Relaxed point defects in Nd3TaO7 (C2221)

Each is one defect in a periodic cell, named by the atoms that it adds and removes. Nearby atoms may have rearranged, and its site needn't be the most stable one. Unless it was free, the lattice is the bulk crystal's, which may come from another functional.

O in place of one Ta atom (Nd18O43Ta5, charge +2, atomic moments summing to 2.6 μB), loosely relaxed in r2SCAN:
66
Lattice="3.8834 -5.4315 -7.6643 3.8834 5.4315 -7.6643 7.7667 0 7.6643" pbc="T T T"
Nd 8.034 -0.031 -11.525
Nd 5.669 2.358 -9.763
Nd 5.905 -2.854 -9.657
O 7.737 -1.465 -9.628
O 11.598 0.575 -9.604
O 7.782 1.436 -9.595
O 10.1 -1.361 -7.883
O 5.428 -1.372 -7.816
Nd 7.707 -0.026 -7.677
Ta 11.528 -0.003 -7.72
Nd 15.052 -0.009 -7.674
Ta 3.942 -0.023 -7.634
O 5.434 1.339 -7.53
O 10.14 1.365 -7.467
O 3.943 -3.943 -5.859
O 11.584 -0.628 -5.77
O 7.798 1.434 -5.759
O 3.881 4.006 -5.781
Nd 9.845 -2.494 -5.711
O 7.745 -1.458 -5.744
O 3.885 -0.586 -5.746
Nd 5.95 2.796 -5.691
Nd 9.6 2.891 -5.664
Nd 5.634 -2.374 -5.573
O 7.749 4.448 -5.639
O 9.062 -4.064 -4.161
O 13.038 1.321 -4.152
O 6.238 -4.154 -4.086
O 2.306 1.298 -4.116
O 5.387 1.265 -4.089
O 10.108 1.311 -4.008
Ta 11.619 -0.027 -3.862
Ta 7.794 5.338 -3.948
Nd 7.936 0.033 -3.815
Ta 3.83 0.072 -3.692
O 12.998 -1.387 -3.621
O 2.345 -1.311 -3.61
O 10.097 -1.328 -3.644
O 6.193 4.101 -3.589
O 5.185 -1.38 -3.504
O 9.323 4.167 -3.526
Nd 5.999 -2.986 -1.984
Nd 9.538 -2.958 -1.987
O 3.795 0.916 -2.001
Nd 5.674 2.506 -1.981
O 11.613 -4.05 -1.913
O 7.77 -1.494 -1.916
O 11.677 0.585 -1.942
O 7.812 1.434 -1.907
Nd 9.873 2.532 -1.895
O 11.766 3.907 -1.764
O 10.252 -1.344 -0.29
O 5.67 -1.127 -0.157
O 9.177 4.101 -0.237
O 4.891 -0.032 -0.005
Nd 8.094 -0.008 -0.019
O 2.272 -0.36 0.148
O 5.67 1.066 0.146
O 9.165 -4.109 0.213
O 10.231 1.305 0.238
O 2.218 0.885 0.257
Nd 9.866 -2.52 1.878
O 7.825 -1.43 1.901
O 7.752 1.468 1.906
Nd 9.543 2.905 1.918
Nd 7.958 -0.04 3.832

O in place of one Ta atom (Nd18O43Ta5, charge -2, atomic moments summing to 0.9 μB), loosely relaxed in r2SCAN:
66
Lattice="3.8834 -5.4315 -7.6643 3.8834 5.4315 -7.6643 7.7667 0 7.6643" pbc="T T T"
Nd 8.08 -0.127 -11.458
Nd 5.709 2.435 -9.747
O 7.751 -1.548 -9.567
O 11.653 0.616 -9.58
O 7.789 1.334 -9.606
Nd 5.942 -2.981 -9.503
O 6.903 3.783 -7.996
O 5.465 -1.214 -7.875
O 10.051 -1.119 -7.899
Nd 7.583 -0.07 -7.675
Ta 11.613 0.034 -7.685
Ta 3.905 0.01 -7.629
O 5.674 -4.071 -7.505
O 5.372 1.405 -7.497
O 10.427 1.562 -7.4
Nd 5.635 -2.617 -5.766
Nd 9.823 -2.541 -5.836
O 3.885 -0.623 -5.77
O 7.846 1.418 -5.819
O 3.974 4 -5.789
O 7.701 -1.474 -5.742
O 11.608 -0.613 -5.742
Nd 6.042 2.851 -5.728
Nd 9.642 2.898 -5.627
O 7.835 4.456 -5.562
O 3.723 -3.948 -5.473
O 9.016 -3.996 -4.161
O 12.712 1.568 -4.178
O 6.252 -4.2 -4.065
O 5.475 1.221 -4.127
O 2.4 1.345 -4.105
O 10.002 1.302 -3.973
Ta 7.837 5.35 -3.909
Nd 7.916 0.018 -3.839
Ta 11.603 0.001 -3.829
Ta 3.913 0.051 -3.733
O 2.328 -1.263 -3.635
O 10.1 -1.284 -3.605
O 13.094 -1.215 -3.576
O 5.147 -1.448 -3.502
O 6.265 4.088 -3.543
O 9.422 4.227 -3.474
O 11.548 -3.996 -2.047
Nd 5.994 -3.005 -1.978
Nd 9.52 -2.923 -1.981
O 3.881 0.861 -2.039
O 7.862 1.478 -2.003
O 7.698 -1.446 -1.865
O 11.66 0.661 -1.917
Nd 5.691 2.445 -1.882
Nd 9.913 2.559 -1.854
O 11.806 3.952 -1.707
O 10.366 -1.397 -0.335
O 4.035 -0.75 -0.272
O 5.249 -1.39 -0.245
O 9.135 4.063 -0.204
Nd 7.746 0.196 0.027
Nd 11.514 -5.276 0.061
O 5.898 1.421 0.127
O 9.349 -4.13 0.186
O 10.16 1.302 0.27
Nd 9.821 -2.453 1.848
O 7.763 -1.322 1.859
Nd 9.591 2.978 1.969
O 7.816 1.562 2.099
Nd 7.985 -0.012 3.858

O in place of one Ta atom (Nd18O43Ta5, charge -4, atomic moments summing to 0.9 μB), loosely relaxed in r2SCAN:
66
Lattice="3.8834 -5.4315 -7.6643 3.8834 5.4315 -7.6643 7.7667 0 7.6643" pbc="T T T"
Nd 8.026 0.017 -11.471
O 7.783 -1.451 -9.587
O 11.646 0.654 -9.575
O 7.758 1.447 -9.555
Nd 5.667 2.566 -9.565
Nd 6.033 -2.961 -9.527
O 10.331 -1.401 -8.006
O 5.43 -1.384 -7.835
O 5.682 3.986 -7.834
Nd 7.569 -0.004 -7.661
Ta 11.634 -0.006 -7.719
Ta 3.912 -0.047 -7.633
O 5.5 1.191 -7.474
O 6.038 -4.241 -7.401
O 7.205 -3.536 -7.306
O 10.168 1.191 -7.341
Nd 9.811 -2.661 -5.903
O 3.897 -3.943 -5.752
O 3.876 -0.692 -5.763
O 11.678 -0.676 -5.754
O 7.783 1.491 -5.773
Nd 5.967 2.956 -5.832
O 7.783 -1.383 -5.739
Nd 9.566 2.958 -5.734
Nd 5.673 -2.467 -5.599
O 3.831 4.027 -5.619
O 5.327 1.269 -4.184
O 9.175 -4.158 -4.142
O 6.249 -4.134 -4.06
O 2.347 1.308 -4.073
O 13.045 1.327 -4.145
O 10.153 1.27 -4.025
Ta 7.755 5.329 -3.982
Nd 8.103 0 -3.879
Ta 11.689 -0.034 -3.846
Ta 3.907 0.039 -3.713
O 10.174 -1.355 -3.65
O 2.352 -1.309 -3.628
O 6.155 4.141 -3.628
O 5.192 -1.43 -3.507
O 13.036 -1.394 -3.51
O 9.036 3.983 -3.467
O 7.826 -1.53 -2.074
O 11.552 3.917 -2.111
Nd 9.581 -2.995 -2.003
O 3.874 0.78 -2.01
O 7.811 1.369 -2.015
Nd 5.687 2.421 -1.955
O 11.678 -4.048 -1.907
O 11.678 0.625 -1.916
Nd 9.842 2.466 -1.861
Nd 5.993 -2.917 -1.803
O 10.294 -1.37 -0.333
O 9.358 4.123 -0.189
O 5.832 -1.518 -0.104
Nd 7.516 -0.072 -0.039
Nd 11.569 5.285 -0.039
O 5.826 1.372 0.055
O 9.208 -4.065 0.201
O 10.405 1.401 0.32
Nd 9.863 -2.527 1.859
O 7.82 -1.426 1.993
O 3.878 -0.831 1.966
O 7.821 1.479 1.951
Nd 9.561 2.947 1.969
Nd 8.059 0.017 3.801

O in place of one Ta atom (Nd18O43Ta5, charge -6, atomic moments summing to 0.9 μB), loosely relaxed in r2SCAN:
66
Lattice="3.8834 -5.4315 -7.6643 3.8834 5.4315 -7.6643 7.7667 0 7.6643" pbc="T T T"
Nd 8.042 -0.007 -11.395
O 11.677 0.607 -9.572
Nd 5.95 -2.923 -9.519
O 7.761 -1.469 -9.534
O 7.79 1.351 -9.511
Nd 5.84 2.749 -9.495
O 10.113 -1.196 -7.891
O 5.499 -1.254 -7.844
Nd 7.611 -0.027 -7.652
Ta 11.628 0.047 -7.693
O 5.683 3.989 -7.671
O 5.716 -3.994 -7.54
Ta 3.939 -0.01 -7.55
O 5.474 1.263 -7.431
O 10.284 1.405 -7.346
Nd 5.696 -2.591 -5.781
Nd 9.888 -2.49 -5.804
O 7.794 -1.475 -5.786
O 7.789 1.467 -5.768
O 3.929 -0.672 -5.697
O 11.65 -0.617 -5.724
Nd 5.952 2.92 -5.724
Nd 9.559 2.969 -5.669
O 3.853 4.031 -5.565
O 7.748 4.564 -5.633
O 3.818 -3.93 -5.514
O 9.112 -4.07 -4.159
O 12.918 1.444 -4.088
O 6.25 -4.135 -4.032
O 2.433 1.285 -4.039
O 5.455 1.256 -4.008
O 10.099 1.301 -3.993
Nd 7.728 0.001 -3.852
O 2.281 -1.263 -3.775
O 5.647 -1.25 -3.766
Ta 11.635 0.037 -3.78
O 10.165 -1.35 -3.606
O 6.191 4.15 -3.552
O 13.063 -1.301 -3.547
Ta 3.967 -0.076 -3.514
O 9.152 4.076 -3.458
O 11.594 -4.008 -2.024
Nd 9.538 -2.969 -1.974
O 3.924 -1.38 -2.012
O 3.902 1.061 -1.975
O 7.833 1.421 -1.964
O 11.633 3.958 -2.03
O 7.817 -1.46 -1.93
O 11.625 0.582 -1.86
Nd 5.711 2.52 -1.87
Nd 9.904 2.488 -1.854
Nd 5.849 -2.695 -1.841
O 10.363 -1.405 -0.27
O 9.148 4.024 -0.187
O 5.82 -1.369 -0.02
Nd 0.112 0.018 0.039
Nd 7.567 0.063 0.034
O 9.26 -4.101 0.213
O 5.829 1.477 0.155
O 10.349 1.385 0.35
Nd 9.848 -2.505 1.876
O 7.794 -1.393 1.966
O 7.84 1.52 2.017
Nd 9.595 2.989 2.004
Ta 3.888 -0.052 3.726
Nd 8.057 0.023 3.814

Nd in place of one O atom (Nd19O41Ta6, charge +1, atomic moments summing to 1.6 μB), loosely relaxed in r2SCAN:
66
Lattice="3.8834 -5.4315 -7.6643 3.8834 5.4315 -7.6643 7.7667 0 7.6643" pbc="T T T"
Nd 8.148 -0.036 -11.411
Nd 5.818 2.513 -9.793
O 7.784 -1.492 -9.555
O 11.76 0.592 -9.576
O 7.819 1.382 -9.59
Nd 5.972 -2.928 -9.549
O 10.463 -1.441 -7.986
O 5.387 -1.395 -7.85
O 6.331 3.987 -7.858
Nd 7.511 -0.007 -7.659
Ta 11.73 -0.012 -7.64
Nd 3.884 2.815 -7.477
O 6.213 -4.164 -7.403
O 5.549 1.187 -7.411
O 10.361 1.349 -7.404
Nd 9.784 -2.461 -5.83
O 7.708 -1.423 -5.755
O 3.887 -0.609 -5.756
O 7.903 1.41 -5.769
Nd 9.672 2.915 -5.768
Nd 5.678 -2.517 -5.663
O 11.598 -0.579 -5.708
O 3.854 -3.962 -5.593
Nd 6.253 2.896 -5.611
O 12.86 1.463 -4.167
O 9.029 -3.923 -4.149
O 5.346 1.308 -4.076
O 6.25 -4.131 -3.994
O 2.376 1.345 -4.024
O 10.033 1.357 -3.97
Ta 7.83 -5.361 -3.832
Ta 3.897 0.028 -3.847
Nd 7.947 -0.024 -3.817
Ta 11.582 0.072 -3.782
O 2.329 -1.269 -3.685
O 10.054 -1.251 -3.657
O 9.349 4.239 -3.662
O 6.345 4.111 -3.55
O 5.199 -1.391 -3.533
O 12.949 -1.278 -3.449
O 11.644 -3.965 -2.018
Nd 9.558 -2.894 -2.001
O 7.716 1.418 -1.956
Nd 9.657 2.636 -2.019
O 7.762 -1.454 -1.879
O 3.835 0.603 -1.91
O 11.64 0.729 -1.867
Nd 5.656 2.457 -1.907
O 11.677 3.95 -1.899
Nd 5.987 -2.903 -1.838
O 10.312 -1.475 -0.299
O 5.318 -1.342 -0.207
Nd 11.521 -5.05 0.046
Ta 11.64 -0.115 -0.032
Ta 3.822 -0.044 0.001
Nd 7.701 0.095 0.028
O 9.454 4.154 -0.038
O 9.34 -4.08 0.185
O 5.311 1.315 0.213
O 9.957 1.158 0.284
Nd 9.832 -2.471 1.862
O 7.8 -1.387 1.859
O 3.895 -0.612 1.933
O 7.645 1.475 2.006
Nd 9.32 2.978 2.156
Nd 7.935 -0.057 3.858

Nd in place of one O atom (Nd19O41Ta6, charge +3), loosely relaxed in r2SCAN:
66
Lattice="3.8834 -5.4315 -7.6643 3.8834 5.4315 -7.6643 7.7667 0 7.6643" pbc="T T T"
Nd 8.199 -0.07 -11.4
Nd 5.832 2.43 -10.04
O 11.763 0.603 -9.572
O 7.789 1.348 -9.618
Nd 5.965 -2.932 -9.547
O 7.794 -1.489 -9.532
O 10.557 -1.507 -8.016
O 6.404 3.891 -7.885
O 5.412 -1.356 -7.833
Ta 3.903 -0.099 -7.692
Nd 7.493 0.003 -7.656
Ta 11.711 -0.023 -7.647
Nd 4.19 3.109 -7.592
O 6.174 -4.208 -7.367
O 5.462 1.25 -7.364
O 10.276 1.251 -7.403
Nd 9.811 -2.481 -5.832
O 7.732 -1.426 -5.768
O 3.884 -0.616 -5.757
O 11.61 -0.647 -5.735
O 7.862 1.413 -5.721
Nd 9.706 2.826 -5.714
Nd 5.684 -2.502 -5.626
O 3.783 -3.861 -5.505
Nd 6.274 2.853 -5.516
O 12.732 1.487 -4.305
O 9.221 -4.058 -4.128
O 5.311 1.314 -4.053
O 6.306 -4.135 -3.999
O 2.357 1.364 -4.004
O 9.991 1.291 -3.913
Ta 7.864 -5.38 -3.824
Nd 7.958 -0.062 -3.797
Ta 3.864 0.022 -3.834
Ta 11.583 0.017 -3.808
O 10.062 -1.298 -3.678
O 2.263 -1.227 -3.725
O 9.29 4.133 -3.629
O 5.131 -1.414 -3.503
O 13.006 -1.281 -3.502
O 6.364 4.089 -3.519
Nd 9.529 -2.877 -2.007
Nd 9.616 2.585 -1.985
O 11.681 3.857 -1.993
O 11.621 -3.949 -1.931
O 7.715 -1.486 -1.891
O 3.805 0.579 -1.889
O 11.733 0.66 -1.908
O 7.707 1.37 -1.914
Nd 5.643 2.448 -1.896
Nd 5.946 -2.927 -1.82
O 10.262 -1.333 -0.326
O 5.359 -1.337 -0.163
Ta 3.78 -0.051 0.024
Nd 7.385 0.005 -0.004
O 9.559 4.223 -0.045
Nd 11.37 -4.892 0.165
O 9.261 -3.99 0.204
O 5.273 1.296 0.229
O 10.426 1.442 0.313
Nd 9.77 -2.338 1.827
O 7.724 -1.329 1.883
O 3.878 -0.639 1.949
O 7.744 1.504 1.88
Nd 9.407 2.965 2.108
Nd 7.844 0.027 3.839

Nd in place of one O atom (Nd19O41Ta6, charge +5), loosely relaxed in r2SCAN:
66
Lattice="3.8834 -5.4315 -7.6643 3.8834 5.4315 -7.6643 7.7667 0 7.6643" pbc="T T T"
Nd 7.886 0.036 -11.487
Ta 11.499 -0.004 -11.498
Nd 5.985 -2.889 -9.664
Nd 5.875 2.706 -9.727
O 7.748 -1.472 -9.643
O 11.487 0.626 -9.63
O 7.842 1.453 -9.559
Ta 4.085 0.062 -7.893
O 6.293 4.17 -7.929
O 5.472 -1.3 -7.825
O 9.955 -1.064 -7.801
Ta 11.614 -0.034 -7.79
Nd 7.608 -0.077 -7.692
O 5.489 1.337 -7.614
O 6.24 -4.097 -7.442
O 10.815 1.696 -7.303
O 3.778 -3.949 -5.75
O 11.787 -0.399 -5.799
O 7.786 1.439 -5.849
Nd 5.916 2.865 -5.794
O 3.927 4.087 -5.816
Nd 5.627 -2.573 -5.735
Nd 9.812 -2.503 -5.748
O 7.737 -1.495 -5.737
Nd 9.526 2.834 -5.723
O 2.95 1.467 -4.222
O 6.195 -4.119 -4.089
O 10.148 1.319 -4.057
O 9.136 -4.103 -4.019
O 5.645 1.333 -3.992
O 2.828 -1.227 -3.853
Ta 11.586 -0.052 -3.903
Nd 7.824 -0.011 -3.871
O 13.094 1.272 -3.886
O 5.549 -1.261 -3.655
O 10.126 -1.343 -3.69
O 6.174 4.139 -3.661
O 12.981 -1.408 -3.625
Ta 4.229 0.148 -3.498
O 9.05 4.05 -3.502
O 11.693 -3.996 -2.051
Nd 9.611 -2.89 -1.952
O 11.424 0.459 -1.954
Nd 6.008 -2.919 -1.902
Nd 9.8 2.41 -1.86
Nd 5.79 2.723 -1.858
O 11.612 3.893 -1.925
O 7.844 -1.473 -1.807
O 3.983 0.798 -1.789
O 7.707 1.358 -1.849
O 5.256 -1.295 -0.296
O 8.809 3.791 -0.286
O 9.551 -4.505 -0.129
Nd 7.228 -0.032 -0.104
Nd 0.226 0.068 -0.054
Ta 3.817 0.026 0.138
O 5.331 1.331 0.311
O 10.589 -1.355 0.42
O 10.543 1.373 0.444
Nd 9.426 -3.22 1.717
O 3.857 -0.672 1.938
Nd 9.604 3.202 1.862
O 7.766 -1.376 2.041
O 7.886 1.467 1.973
Nd 9.625 -0.019 2.061
Nd 7.118 -0.1 4.026

Nd in place of one O atom (Nd19O41Ta6, charge -1, atomic moments summing to 1.6 μB), loosely relaxed in r2SCAN:
66
Lattice="3.8834 -5.4315 -7.6643 3.8834 5.4315 -7.6643 7.7667 0 7.6643" pbc="T T T"
Nd 8.098 -0.033 -11.513
Nd 6.015 -2.945 -9.699
O 7.784 -1.479 -9.653
O 7.822 1.427 -9.691
Nd 5.752 2.551 -9.718
O 11.561 0.637 -9.597
O 5.527 -1.361 -7.86
O 10.061 -1.272 -7.863
O 6.282 4.102 -7.895
Nd 7.721 -0.011 -7.719
Ta 11.555 0.01 -7.688
O 5.668 1.297 -7.734
O 6.254 -4.142 -7.522
Ta 4.14 -0.015 -7.444
O 10.149 1.399 -7.444
O 3.956 -4.028 -5.774
Nd 5.75 -2.518 -5.791
O 7.824 -1.409 -5.762
O 7.728 1.456 -5.781
Nd 5.666 2.489 -5.781
O 3.928 4.089 -5.786
Nd 9.853 -2.476 -5.716
O 11.564 -0.517 -5.738
Nd 9.474 2.861 -5.721
O 2.84 1.648 -4.156
O 6.257 -4.155 -4.076
Ta 4.186 -0.018 -4.053
O 9.223 -4.107 -3.995
O 10.068 1.334 -3.995
O 13.053 1.277 -4.043
Ta 7.715 5.398 -3.875
Nd 7.799 0.007 -3.826
O 5.735 1.273 -3.833
O 5.567 -1.376 -3.705
O 2.515 -1.238 -3.708
Ta 11.554 0.016 -3.702
O 12.902 -1.399 -3.554
O 10.075 -1.313 -3.589
O 6.269 4.093 -3.644
O 9.154 4.063 -3.523
Nd 5.986 -2.949 -1.958
O 11.654 -4.016 -1.929
O 3.954 0.638 -1.921
O 11.597 0.618 -1.876
Nd 5.711 2.528 -1.883
O 11.622 3.931 -1.903
Nd 9.627 -2.788 -1.786
O 7.747 -1.485 -1.846
O 7.777 1.376 -1.771
Nd 9.854 2.402 -1.76
O 5.3 -1.364 -0.269
O 9.009 4.039 -0.277
O 10.188 -1.239 -0.084
Nd 7.299 -0.082 -0.054
Ta 3.842 -0.009 -0.093
Nd 0.333 -0.013 -0.031
O 9.211 -4.161 0.176
O 5.356 1.313 0.26
O 10.539 1.616 0.366
Nd 9.852 -2.834 1.904
O 3.983 -0.502 1.903
O 7.848 1.584 1.944
Nd 9.556 3.268 1.916
O 7.689 -1.394 1.983
Nd 9.698 0.112 1.968
Nd 7.251 -0.07 3.996

Nd in place of one O atom (Nd19O41Ta6, charge -3), loosely relaxed in r2SCAN:
66
Lattice="3.8834 -5.4315 -7.6643 3.8834 5.4315 -7.6643 7.7667 0 7.6643" pbc="T T T"
Nd 7.436 0.063 -11.528
O 7.755 -1.444 -9.604
O 11.784 0.539 -9.578
O 7.701 1.341 -9.578
Nd 5.75 2.679 -9.582
Nd 5.883 -2.875 -9.489
O 10.367 -1.32 -7.924
O 5.436 -1.252 -7.783
Nd 7.396 -0.034 -7.659
O 6.013 4.126 -7.746
Ta 11.814 -0.011 -7.56
O 5.452 1.337 -7.531
O 6.104 -4.108 -7.443
Ta 3.847 0.118 -7.275
O 10.416 1.366 -7.333
Nd 9.903 -2.543 -5.88
Nd 9.519 2.982 -5.853
O 7.825 -1.471 -5.794
O 7.752 1.442 -5.757
O 3.86 -3.973 -5.71
Nd 5.774 -2.667 -5.663
O 4.165 -1.05 -5.652
O 11.731 -0.653 -5.723
Nd 5.743 2.687 -5.67
O 3.862 4.063 -5.66
Ta 3.551 0.201 -4.222
O 9.238 -3.982 -4.094
O 10.223 1.373 -4.144
O 13.162 1.383 -4.085
O 6.269 -4.268 -3.985
Nd 8.193 -0.007 -3.981
O 5.254 1.277 -3.889
O 2.033 1.473 -3.899
O 2.162 -1.216 -3.752
Ta 11.706 0.07 -3.712
O 6.664 3.911 -3.683
O 9.444 4.202 -3.73
O 10.215 -1.275 -3.613
O 13.161 -1.234 -3.569
O 3.509 0.644 -1.992
O 7.804 1.317 -1.994
Nd 9.854 2.599 -2.024
O 11.656 3.979 -1.953
O 11.602 -4.029 -1.904
Nd 9.582 -2.915 -1.925
O 7.673 -1.603 -1.894
Nd 5.754 -0.21 -1.947
O 11.681 0.724 -1.931
Nd 5.751 2.776 -1.942
Nd 5.977 -3.33 -1.814
O 4.854 -1.723 -0.357
O 10.284 -1.302 -0.276
O 9.398 4.138 -0.215
Nd 0.029 -0.004 0.016
Ta 3.699 -0.032 -0.048
O 5.24 1.349 0.044
O 10.182 1.493 -0.016
Nd 8.33 0.029 0.079
O 9.363 -4.09 0.207
O 7.72 -1.445 1.78
O 7.769 1.472 1.791
Nd 9.885 -2.456 1.877
O 4.017 -0.43 1.877
Nd 9.708 2.761 1.884
Ta 4.003 0.003 3.789
Nd 7.829 0 3.776

Nd in place of one O atom (Nd19O41Ta6, charge +2, atomic moments summing to 0.8 μB), loosely relaxed in r2SCAN:
66
Lattice="3.8834 -5.4315 -7.6643 3.8834 5.4315 -7.6643 7.7667 0 7.6643" pbc="T T T"
Nd 8.166 -0.045 -11.4
Nd 5.824 2.507 -9.936
O 11.757 0.61 -9.573
O 7.788 1.365 -9.591
Nd 5.98 -2.934 -9.549
O 7.792 -1.488 -9.544
O 10.514 -1.471 -8.003
O 6.375 3.93 -7.896
O 5.412 -1.384 -7.835
Nd 7.455 -0.001 -7.654
Ta 11.724 -0.023 -7.643
Nd 4.044 3.035 -7.559
O 6.184 -4.195 -7.386
O 5.426 1.217 -7.354
O 10.342 1.307 -7.391
Nd 9.804 -2.475 -5.835
O 7.724 -1.429 -5.756
O 7.873 1.397 -5.784
O 3.904 -0.667 -5.747
O 11.612 -0.623 -5.722
Nd 9.677 2.851 -5.722
Nd 5.684 -2.51 -5.626
Nd 6.258 2.89 -5.557
O 3.808 -3.892 -5.548
O 12.777 1.486 -4.239
O 9.196 -4.044 -4.134
O 5.341 1.298 -4.066
O 6.293 -4.123 -3.992
O 2.37 1.362 -4.012
O 10.005 1.306 -3.942
Ta 7.851 -5.382 -3.826
Ta 3.884 0.021 -3.846
Nd 7.963 -0.029 -3.812
Ta 11.589 0.036 -3.789
O 10.066 -1.286 -3.67
O 2.282 -1.228 -3.728
O 9.269 4.137 -3.628
O 5.134 -1.42 -3.489
O 13.004 -1.272 -3.482
O 6.334 4.12 -3.535
O 11.633 -3.934 -1.952
Nd 9.533 -2.889 -2.011
Nd 9.681 2.589 -1.98
O 11.694 3.941 -2.01
O 7.725 -1.474 -1.901
O 3.821 0.597 -1.904
O 11.688 0.672 -1.886
O 7.727 1.393 -1.916
Nd 5.66 2.464 -1.911
Nd 5.964 -2.935 -1.819
O 10.286 -1.415 -0.317
O 5.355 -1.329 -0.178
O 9.514 4.182 -0.052
Ta 3.782 -0.058 0.002
Ta 11.649 -0.135 -0.016
Nd 7.415 0.028 -0.001
Nd 11.44 -4.948 0.123
O 9.316 -4.038 0.192
O 5.292 1.307 0.211
O 10.333 1.3 0.376
Nd 9.777 -2.394 1.846
O 7.734 -1.345 1.875
O 3.886 -0.612 1.938
O 7.725 1.507 1.88
Nd 9.389 2.981 2.133
Nd 7.872 0.02 3.835

Nd in place of one O atom (Nd19O41Ta6, charge +4, atomic moments summing to 0.5 μB), loosely relaxed in r2SCAN:
66
Lattice="3.8834 -5.4315 -7.6643 3.8834 5.4315 -7.6643 7.7667 0 7.6643" pbc="T T T"
Nd 7.913 0.04 -11.493
Ta 11.51 0.004 -11.51
Nd 6.007 -2.924 -9.691
Nd 5.864 2.701 -9.724
O 7.75 -1.471 -9.648
O 11.468 0.603 -9.621
O 7.848 1.451 -9.562
O 6.302 4.167 -7.927
O 5.444 -1.328 -7.837
O 9.945 -1.063 -7.798
Ta 4.079 0.042 -7.822
Ta 11.609 -0.047 -7.78
O 13.441 0.903 -7.792
Nd 7.587 -0.086 -7.702
O 5.495 1.338 -7.643
O 6.255 -4.091 -7.444
O 10.854 1.709 -7.283
O 7.795 1.445 -5.869
O 3.77 -3.927 -5.751
O 11.77 -0.409 -5.78
Nd 5.908 2.841 -5.803
O 3.927 4.089 -5.814
Nd 5.616 -2.54 -5.73
Nd 9.812 -2.508 -5.738
O 7.742 -1.49 -5.741
Nd 9.528 2.853 -5.717
O 2.894 1.498 -4.189
O 6.196 -4.114 -4.087
O 9.139 -4.089 -3.999
O 10.136 1.319 -4.048
O 5.689 1.355 -3.962
Nd 7.837 -0.005 -3.867
Ta 11.585 -0.048 -3.864
O 13.084 1.277 -3.886
O 2.801 -1.243 -3.806
O 10.116 -1.338 -3.68
O 6.18 4.142 -3.67
O 12.971 -1.406 -3.606
O 5.577 -1.275 -3.637
Ta 4.257 0.124 -3.606
O 9.062 4.06 -3.515
O 11.696 -3.985 -2.032
Nd 6.02 -2.923 -1.892
Nd 9.649 -2.824 -1.882
O 11.431 0.465 -1.922
Nd 5.784 2.699 -1.87
O 11.611 3.912 -1.913
O 7.831 -1.466 -1.827
O 3.976 0.759 -1.842
O 7.724 1.362 -1.842
Nd 9.818 2.406 -1.843
O 5.284 -1.303 -0.276
O 8.793 3.779 -0.275
Nd 7.265 -0.037 -0.097
Nd 0.237 0.076 -0.044
Ta 3.83 0.033 0.09
O 10.423 -1.38 0.238
O 5.351 1.337 0.285
O 10.487 1.39 0.413
Nd 9.391 -3.228 1.708
O 3.866 -0.638 1.922
Nd 9.597 3.184 1.883
O 7.89 1.455 2
O 7.769 -1.382 2.06
Nd 9.678 -0.045 2.057
Nd 7.131 -0.07 4.024

Nd in place of one O atom (Nd19O41Ta6, charge +6, atomic moments summing to 0.8 μB), loosely relaxed in r2SCAN:
66
Lattice="3.8834 -5.4315 -7.6643 3.8834 5.4315 -7.6643 7.7667 0 7.6643" pbc="T T T"
Ta 11.488 -0.002 -11.5
Nd 7.899 0.008 -11.393
Nd 5.878 2.708 -9.752
Nd 5.99 -2.885 -9.671
O 7.76 -1.474 -9.626
O 11.481 0.628 -9.623
O 7.832 1.449 -9.531
Ta 4.085 0.061 -7.884
O 6.296 4.165 -7.949
O 5.483 -1.294 -7.827
O 9.93 -1.035 -7.776
Ta 11.614 -0.049 -7.792
O 13.469 0.887 -7.791
Nd 7.587 -0.068 -7.686
O 5.482 1.344 -7.605
O 6.23 -4.104 -7.452
O 10.905 1.72 -7.264
O 3.796 -3.993 -5.772
O 11.784 -0.417 -5.795
O 7.774 1.445 -5.847
Nd 5.91 2.865 -5.79
O 3.913 4.217 -5.827
Nd 5.642 -2.568 -5.736
Nd 9.82 -2.517 -5.747
O 7.689 -1.561 -5.726
Nd 9.513 2.835 -5.726
O 2.983 1.496 -4.247
O 6.168 -4.123 -4.076
O 10.146 1.319 -4.059
O 9.128 -4.111 -4.027
O 5.671 1.344 -3.979
O 2.839 -1.214 -3.852
Ta 11.582 -0.06 -3.899
Nd 7.831 -0.008 -3.85
O 13.1 1.274 -3.919
O 5.56 -1.257 -3.652
O 10.11 -1.346 -3.693
O 6.147 4.142 -3.659
O 13.002 -1.393 -3.623
Ta 4.247 0.163 -3.5
O 9.046 4.058 -3.511
O 11.7 -4.002 -2.097
Nd 9.608 -2.903 -1.961
O 11.427 0.451 -1.951
Nd 6.004 -2.905 -1.896
O 7.719 1.344 -1.866
Nd 9.802 2.411 -1.867
O 11.615 3.905 -1.949
O 7.85 -1.483 -1.809
O 3.984 0.806 -1.788
Nd 5.815 2.724 -1.843
O 5.267 -1.301 -0.28
O 8.77 3.756 -0.291
Nd 0.257 0.045 -0.174
Nd 7.242 -0.039 -0.097
Ta 3.818 0.024 0.135
O 5.34 1.326 0.309
O 10.528 1.369 0.448
O 10.614 -1.365 0.487
Nd 9.312 -3.217 1.687
O 3.838 -0.681 1.939
Nd 9.597 3.219 1.862
O 7.768 -1.372 2.037
O 7.876 1.482 1.998
Nd 9.633 -0.006 2.089
Nd 7.1 -0.096 3.992
